Relaxed structures: Pm-3m SrHg(100) on I-42d CdSiAs2(101)

9 cells of SrHg(100) on 4 of CdSiAs2(101), with [001] along [010]; the film is strained by +4.8% and −0.4% in the plane and −1.8% along its normal. The learned potential PET-MAD placed the film on the substrate, for up to three pairs of terminations. DFT then relaxed up to 6 Å on each side of the interface, with the rest of the substrate held and the rest of the film rigid, and the same atoms of each slab alone.

The interface (80 As, 40 Cd, 27 Hg, 40 Si and 27 Sr atoms), relaxed in r2SCAN+rVV10:
214
Lattice="11.7998 0 0 0 12.4103 0 0 0 50.4" pbc="T T F"
As 0.9 6.639 6.833
As 6.8 6.639 6.833
Cd 2.827 5.122 7.307
Cd 8.727 5.122 7.307
Cd 2.498 8.332 8.108
Cd 8.398 8.332 8.108
As 1.248 10.627 8.398
As 7.148 10.627 8.398
As 4.672 3.935 8.555
As 10.572 3.935 8.555
Si 0.032 5.946 8.905
Si 5.932 5.946 8.905
As 1.67 1.82 9.317
As 7.57 1.82 9.317
Si 2.625 12.159 9.479
Si 8.525 12.159 9.479
As 4.634 7.859 9.597
As 10.534 7.859 9.597
Si 3.009 3.571 10.239
Si 8.909 3.571 10.239
Si 5.855 9.783 10.201
Si 11.755 9.783 10.201
As 1.493 5.361 10.7
As 7.393 5.361 10.7
As 4.479 11.655 10.722
As 10.379 11.655 10.722
Cd 0.1 1.312 11.447
Cd 6 1.312 11.447
Cd 2.928 7.386 11.561
Cd 8.828 7.386 11.561
As 4.198 3.092 12.203
As 10.098 3.092 12.203
As 1.22 9.309 12.16
As 7.12 9.309 12.16
Cd 0 4.995 12.824
Cd 5.9 4.995 12.824
Cd 2.95 11.2 12.824
Cd 8.85 11.2 12.824
As 1.475 0.805 13.682
As 7.375 0.805 13.682
As 4.425 7.01 13.682
As 10.325 7.01 13.682
Si 2.95 2.593 14.121
Si 8.85 2.593 14.121
Si 0 8.799 14.121
Si 5.9 8.799 14.121
As 1.713 4.495 14.77
As 7.613 4.495 14.77
As 4.663 10.7 14.77
As 10.563 10.7 14.77
Si 0 0.192 15.419
Si 5.9 0.192 15.419
Si 2.95 6.397 15.419
Si 8.85 6.397 15.419
As 4.425 1.981 15.858
As 10.325 1.981 15.858
As 1.475 8.186 15.858
As 7.375 8.186 15.858
Cd 0 3.996 16.716
Cd 5.9 3.996 16.716
Cd 2.95 10.201 16.716
Cd 8.85 10.201 16.716
As 4.186 5.898 17.365
As 10.086 5.898 17.365
As 1.237 12.103 17.365
As 7.136 12.103 17.365
Cd 2.95 1.594 18.014
Cd 8.85 1.594 18.014
Cd 0 7.8 18.014
Cd 5.9 7.8 18.014
As 1.475 3.61 18.873
As 7.375 3.61 18.873
As 4.425 9.815 18.873
As 10.325 9.815 18.873
Si 2.95 5.398 19.312
Si 8.85 5.398 19.312
Si 0 11.603 19.312
Si 5.9 11.603 19.312
As 4.663 1.095 19.961
As 10.563 1.095 19.961
As 1.713 7.3 19.961
As 7.613 7.3 19.961
Si 0 2.997 20.609
Si 5.9 2.997 20.609
Si 2.95 9.202 20.609
Si 8.85 9.202 20.609
As 4.425 4.785 21.048
As 10.325 4.785 21.048
As 1.475 10.991 21.048
As 7.375 10.991 21.048
Cd 2.95 0.596 21.907
Cd 8.85 0.596 21.907
Cd 0 6.801 21.907
Cd 5.9 6.801 21.907
As 1.237 2.497 22.556
As 7.136 2.497 22.556
As 4.186 8.703 22.556
As 10.086 8.703 22.556
Cd 2.95 4.399 23.205
Cd 8.85 4.399 23.205
Cd 0 10.604 23.205
Cd 5.9 10.604 23.205
As 4.425 0.209 24.063
As 10.325 0.209 24.063
As 1.475 6.415 24.063
As 7.375 6.415 24.063
Si 0 1.998 24.502
Si 5.9 1.998 24.502
Si 2.95 8.203 24.502
Si 8.85 8.203 24.502
As 4.663 3.9 25.151
As 10.563 3.9 25.151
As 1.713 10.105 25.151
As 7.613 10.105 25.151
Si 0 5.802 25.8
Si 5.9 5.802 25.8
Si 2.95 12.007 25.8
Si 8.85 12.007 25.8
As 1.475 1.385 26.239
As 7.375 1.385 26.239
As 4.425 7.59 26.239
As 10.325 7.59 26.239
Cd 2.95 3.4 27.098
Cd 8.85 3.4 27.098
Cd 0 9.605 27.098
Cd 5.9 9.605 27.098
As 7.186 5.36 27.726
As 4.163 11.469 27.747
As 10.128 11.507 27.732
As 1.215 5.298 27.791
Cd 5.802 1.021 28.259
Cd 11.798 1.014 28.417
Cd 3.013 7.143 28.457
Cd 8.978 7.163 28.527
As 4.5 3.125 29.162
As 1.466 9.165 29.187
As 7.375 9.18 29.194
As 10.301 3 29.279
Si 5.994 4.899 29.697
Si 8.915 10.887 29.656
Si 2.916 10.959 29.694
Si 11.773 4.806 29.765
As 7.641 0.433 30.108
As 1.704 0.493 30.359
As 4.716 6.737 30.517
As 10.514 6.623 30.64
Si 3.003 2.458 30.844
Si 8.735 2.358 30.968
Si 0.165 8.501 31.049
Si 6.117 8.634 31.134
Cd 5.373 0.259 31.309
As 7.495 4.362 31.439
As 1.514 4.194 31.497
As 4.301 10.234 31.54
As 10.293 10.265 31.502
Cd 1.073 10.766 32.498
Cd 4.843 4.925 32.731
As 4.272 2.063 32.763
Cd 0.614 1.438 32.879
As 9.453 1.572 33.016
Sr 7.518 10.93 33.033
Sr 10.507 4.43 33.088
Sr 2.802 7.717 33.18
Sr 6.96 7.145 33.858
Sr 10.765 8.075 33.866
Sr 6.913 2.887 34.206
Sr 3.388 11.938 34.272
Sr 2.452 3.656 34.479
Sr 10.7 11.822 34.576
Hg 0.661 5.918 35.715
Hg 5.038 9.4 35.672
Hg 4.947 5.394 35.834
Hg 1.226 9.738 35.779
Hg 8.927 5.573 35.907
Hg 8.668 9.542 35.892
Hg 1.079 1.242 36.236
Hg 8.834 1.382 36.463
Hg 4.838 1.52 36.5
Sr 2.932 7.562 37.633
Sr 10.87 3.584 37.746
Sr 6.818 11.603 37.707
Sr 6.856 7.545 37.876
Sr 10.752 7.689 37.875
Sr 6.891 3.624 37.971
Sr 2.93 11.648 38.022
Sr 2.931 3.54 38.091
Sr 10.804 11.67 38.108
Hg 0.958 1.416 39.848
Hg 4.892 1.416 39.848
Hg 8.825 1.416 39.848
Hg 0.958 5.552 39.848
Hg 4.892 5.552 39.848
Hg 8.825 5.552 39.848
Hg 0.958 9.689 39.848
Hg 4.892 9.689 39.848
Hg 8.825 9.689 39.848
Sr 2.922 3.479 41.772
Sr 6.856 3.479 41.772
Sr 10.789 3.479 41.772
Sr 2.922 7.615 41.772
Sr 6.856 7.615 41.772
Sr 10.789 7.615 41.772
Sr 2.922 11.752 41.772
Sr 6.856 11.752 41.772
Sr 10.789 11.752 41.772
Hg 0.956 1.407 43.556
Hg 4.889 1.407 43.556
Hg 8.822 1.407 43.556
Hg 0.956 5.543 43.556
Hg 4.889 5.543 43.556
Hg 8.822 5.543 43.556
Hg 0.956 9.68 43.556
Hg 4.889 9.68 43.556
Hg 8.822 9.68 43.556

The strained slab of Pm-3m SrHg(100) alone (27 Hg and 27 Sr atoms), relaxed in r2SCAN+rVV10:
54
Lattice="11.7998 0 0 0 12.4103 0 0 0 23.04" pbc="T T F"
Sr 6.904 3.443 6.802
Sr 10.834 3.442 6.8
Sr 2.968 3.451 6.801
Sr 2.962 7.589 6.8
Sr 6.897 7.583 6.804
Sr 10.828 7.58 6.798
Sr 2.96 11.724 6.803
Sr 6.893 11.722 6.81
Sr 10.826 11.718 6.796
Hg 0.995 1.38 8.624
Hg 4.927 1.383 8.627
Hg 8.871 1.374 8.632
Hg 0.996 5.518 8.621
Hg 4.928 5.519 8.624
Hg 8.864 5.516 8.623
Hg 0.993 9.655 8.623
Hg 4.93 9.652 8.628
Hg 8.864 9.655 8.624
Sr 2.959 3.444 10.613
Sr 6.894 3.444 10.615
Sr 10.829 3.451 10.614
Sr 2.963 7.582 10.614
Sr 6.898 7.582 10.615
Sr 10.829 7.584 10.614
Sr 2.966 11.716 10.615
Sr 6.897 11.72 10.619
Sr 10.835 11.723 10.613
Hg 0.996 1.38 12.537
Hg 4.93 1.38 12.537
Hg 8.863 1.38 12.537
Hg 0.996 5.517 12.537
Hg 4.93 5.517 12.537
Hg 8.863 5.517 12.537
Hg 0.996 9.653 12.537
Hg 4.93 9.653 12.537
Hg 8.863 9.653 12.537
Sr 2.961 3.443 14.46
Sr 6.894 3.443 14.46
Sr 10.827 3.443 14.46
Sr 2.961 7.58 14.46
Sr 6.894 7.58 14.46
Sr 10.827 7.58 14.46
Sr 2.961 11.716 14.46
Sr 6.894 11.716 14.46
Sr 10.827 11.716 14.46
Hg 0.994 1.371 16.244
Hg 4.927 1.371 16.244
Hg 8.86 1.371 16.244
Hg 0.994 5.508 16.244
Hg 4.927 5.508 16.244
Hg 8.86 5.508 16.244
Hg 0.994 9.644 16.244
Hg 4.927 9.644 16.244
Hg 8.86 9.644 16.244

The interface (80 As, 40 Cd, 27 Hg, 40 Si and 27 Sr atoms), relaxed in r2SCAN+rVV10:
214
Lattice="11.7998 0 0 0 12.4103 0 0 0 50.4" pbc="T T F"
As 0.9 6.639 6.965
As 6.8 6.639 6.965
Cd 2.827 5.122 7.439
Cd 8.727 5.122 7.439
Cd 2.498 8.332 8.24
Cd 8.398 8.332 8.24
As 1.248 10.627 8.529
As 7.148 10.627 8.529
As 4.672 3.935 8.687
As 10.572 3.935 8.687
Si 0.032 5.946 9.036
Si 5.932 5.946 9.036
As 1.67 1.82 9.449
As 7.57 1.82 9.449
Si 2.625 12.159 9.611
Si 8.525 12.159 9.611
As 4.634 7.859 9.729
As 10.534 7.859 9.729
Si 5.855 9.783 10.332
Si 11.755 9.783 10.332
Si 3.009 3.571 10.371
Si 8.909 3.571 10.371
As 1.493 5.361 10.832
As 7.393 5.361 10.832
As 4.479 11.655 10.854
As 10.379 11.655 10.854
Cd 0.1 1.312 11.579
Cd 6 1.312 11.579
Cd 2.928 7.386 11.693
Cd 8.828 7.386 11.693
As 4.198 3.092 12.334
As 10.098 3.092 12.334
As 1.22 9.309 12.291
As 7.12 9.309 12.291
Cd 0 4.995 12.956
Cd 5.9 4.995 12.956
Cd 2.95 11.2 12.956
Cd 8.85 11.2 12.956
As 1.475 0.805 13.814
As 7.375 0.805 13.814
As 4.425 7.01 13.814
As 10.325 7.01 13.814
Si 2.95 2.593 14.253
Si 8.85 2.593 14.253
Si 0 8.799 14.253
Si 5.9 8.799 14.253
As 1.713 4.495 14.902
As 7.613 4.495 14.902
As 4.663 10.7 14.902
As 10.563 10.7 14.902
Si 0 0.192 15.551
Si 5.9 0.192 15.551
Si 2.95 6.397 15.551
Si 8.85 6.397 15.551
As 4.425 1.981 15.99
As 10.325 1.981 15.99
As 1.475 8.186 15.99
As 7.375 8.186 15.99
Cd 0 3.996 16.848
Cd 5.9 3.996 16.848
Cd 2.95 10.201 16.848
Cd 8.85 10.201 16.848
As 4.186 5.898 17.497
As 10.086 5.898 17.497
As 1.237 12.103 17.497
As 7.136 12.103 17.497
Cd 2.95 1.594 18.146
Cd 8.85 1.594 18.146
Cd 0 7.8 18.146
Cd 5.9 7.8 18.146
As 1.475 3.61 19.005
As 7.375 3.61 19.005
As 4.425 9.815 19.005
As 10.325 9.815 19.005
Si 2.95 5.398 19.444
Si 8.85 5.398 19.444
Si 0 11.603 19.444
Si 5.9 11.603 19.444
As 4.663 1.095 20.093
As 10.563 1.095 20.093
As 1.713 7.3 20.093
As 7.613 7.3 20.093
Si 0 2.997 20.741
Si 5.9 2.997 20.741
Si 2.95 9.202 20.741
Si 8.85 9.202 20.741
As 4.425 4.785 21.18
As 10.325 4.785 21.18
As 1.475 10.991 21.18
As 7.375 10.991 21.18
Cd 2.95 0.596 22.039
Cd 8.85 0.596 22.039
Cd 0 6.801 22.039
Cd 5.9 6.801 22.039
As 1.237 2.497 22.688
As 7.136 2.497 22.688
As 4.186 8.703 22.688
As 10.086 8.703 22.688
Cd 2.95 4.399 23.337
Cd 8.85 4.399 23.337
Cd 0 10.604 23.337
Cd 5.9 10.604 23.337
As 4.425 0.209 24.195
As 10.325 0.209 24.195
As 1.475 6.415 24.195
As 7.375 6.415 24.195
Si 0 1.998 24.634
Si 5.9 1.998 24.634
Si 2.95 8.203 24.634
Si 8.85 8.203 24.634
As 4.663 3.9 25.283
As 10.563 3.9 25.283
As 1.713 10.105 25.283
As 7.613 10.105 25.283
Si 0 5.802 25.932
Si 5.9 5.802 25.932
Si 2.95 12.007 25.932
Si 8.85 12.007 25.932
As 1.475 1.385 26.371
As 7.375 1.385 26.371
As 4.425 7.59 26.371
As 10.325 7.59 26.371
Cd 2.95 3.4 27.23
Cd 8.85 3.4 27.23
Cd 0 9.605 27.23
Cd 5.9 9.605 27.23
As 1.267 5.351 27.842
As 7.157 5.339 27.876
As 4.215 11.517 27.88
As 10.038 11.452 27.896
Cd 11.684 0.981 28.396
Cd 5.956 0.98 28.563
Cd 3.054 7.161 28.637
Cd 8.884 7.231 28.616
As 10.376 3.053 29.299
As 1.492 9.183 29.314
As 4.479 3.001 29.355
As 7.324 9.235 29.434
Si 0.042 4.848 29.775
Si 5.908 4.853 29.819
Si 2.891 11.02 29.765
Si 8.837 10.985 29.886
As 1.598 0.5 30.286
As 7.661 0.517 30.57
As 10.586 6.689 30.634
As 4.628 6.617 30.737
Si 2.85 2.38 30.965
Si 9.017 2.447 31.102
Si 0.172 8.592 31.182
Si 5.854 8.616 31.188
As 1.744 4.444 31.34
As 7.587 4.332 31.471
As 10.357 10.295 31.611
As 4.118 10.248 31.66
Cd 0.204 12.233 32.408
Cd 5.939 12.151 32.496
Cd 5.594 3.362 32.856
Cd 11.209 4.814 32.892
As 3.73 1.57 32.984
As 10.318 2.175 33.05
Hg 8.871 6.612 33.074
Hg 1.62 8.868 33.384
Hg 5.086 6.154 33.576
Hg 5.998 9.165 33.77
Hg 8.619 0.231 33.902
Hg 1.971 5.717 33.89
Hg 9.006 9.551 33.887
Hg 1.453 1.19 34.515
Sr 8.176 3.839 34.762
Sr 3.525 11.271 34.794
Hg 6.09 1.428 35.057
Sr 11.267 7.382 35.455
Sr 3.706 3.495 35.715
Sr 11.174 11.475 35.7
Sr 11.515 3.397 35.881
Sr 7.343 7.363 35.897
Sr 3.478 7.584 35.93
Sr 7.204 11.124 36.122
Hg 1.599 1.179 37.611
Hg 9.315 1.22 37.609
Hg 9.375 5.327 37.678
Hg 1.365 9.504 37.651
Hg 5.211 1.067 37.795
Hg 1.525 5.374 37.766
Hg 9.429 9.35 37.781
Hg 5.386 5.382 37.877
Hg 5.329 9.373 37.957
Sr 3.424 3.237 39.644
Sr 7.357 3.237 39.644
Sr 11.291 3.237 39.644
Sr 3.424 7.374 39.644
Sr 7.357 7.374 39.644
Sr 11.291 7.374 39.644
Sr 3.424 11.511 39.644
Sr 7.357 11.511 39.644
Sr 11.291 11.511 39.644
Hg 1.457 1.171 41.636
Hg 5.39 1.171 41.636
Hg 9.323 1.171 41.636
Hg 1.457 5.308 41.636
Hg 5.39 5.308 41.636
Hg 9.323 5.308 41.636
Hg 1.457 9.444 41.636
Hg 5.39 9.444 41.636
Hg 9.323 9.444 41.636
Sr 3.423 3.237 43.453
Sr 7.356 3.237 43.453
Sr 11.289 3.237 43.453
Sr 3.423 7.374 43.453
Sr 7.356 7.374 43.453
Sr 11.289 7.374 43.453
Sr 3.423 11.511 43.453
Sr 7.356 11.511 43.453
Sr 11.289 11.511 43.453

The strained slab of Pm-3m SrHg(100) alone (27 Hg and 27 Sr atoms), relaxed in r2SCAN+rVV10:
54
Lattice="11.7998 0 0 0 12.4103 0 0 0 23.04" pbc="T T F"
Hg 1.441 1.181 6.808
Hg 5.374 1.185 6.804
Hg 9.307 1.184 6.805
Hg 1.437 5.318 6.802
Hg 5.371 5.32 6.799
Hg 9.313 5.319 6.799
Hg 1.439 9.463 6.801
Hg 5.377 9.456 6.802
Hg 9.306 9.459 6.801
Sr 3.407 3.257 8.585
Sr 7.34 3.258 8.585
Sr 11.274 3.255 8.586
Sr 3.406 7.394 8.583
Sr 7.342 7.39 8.582
Sr 11.274 7.395 8.584
Sr 3.409 11.528 8.583
Sr 7.34 11.531 8.586
Sr 11.272 11.531 8.587
Hg 1.446 1.19 10.52
Hg 5.377 1.19 10.513
Hg 9.309 1.191 10.518
Hg 1.442 5.329 10.515
Hg 5.374 5.329 10.516
Hg 9.309 5.327 10.512
Hg 1.438 9.463 10.517
Hg 5.375 9.46 10.517
Hg 9.303 9.467 10.513
Sr 3.409 3.257 12.432
Sr 7.342 3.257 12.432
Sr 11.275 3.257 12.432
Sr 3.409 7.394 12.432
Sr 7.342 7.394 12.432
Sr 11.275 7.394 12.432
Sr 3.409 11.531 12.432
Sr 7.342 11.531 12.432
Sr 11.275 11.531 12.432
Hg 1.441 1.191 14.424
Hg 5.375 1.191 14.424
Hg 9.308 1.191 14.424
Hg 1.441 5.328 14.424
Hg 5.375 5.328 14.424
Hg 9.308 5.328 14.424
Hg 1.441 9.464 14.424
Hg 5.375 9.464 14.424
Hg 9.308 9.464 14.424
Sr 3.407 3.257 16.241
Sr 7.341 3.257 16.241
Sr 11.274 3.257 16.241
Sr 3.407 7.394 16.241
Sr 7.341 7.394 16.241
Sr 11.274 7.394 16.241
Sr 3.407 11.531 16.241
Sr 7.341 11.531 16.241
Sr 11.274 11.531 16.241
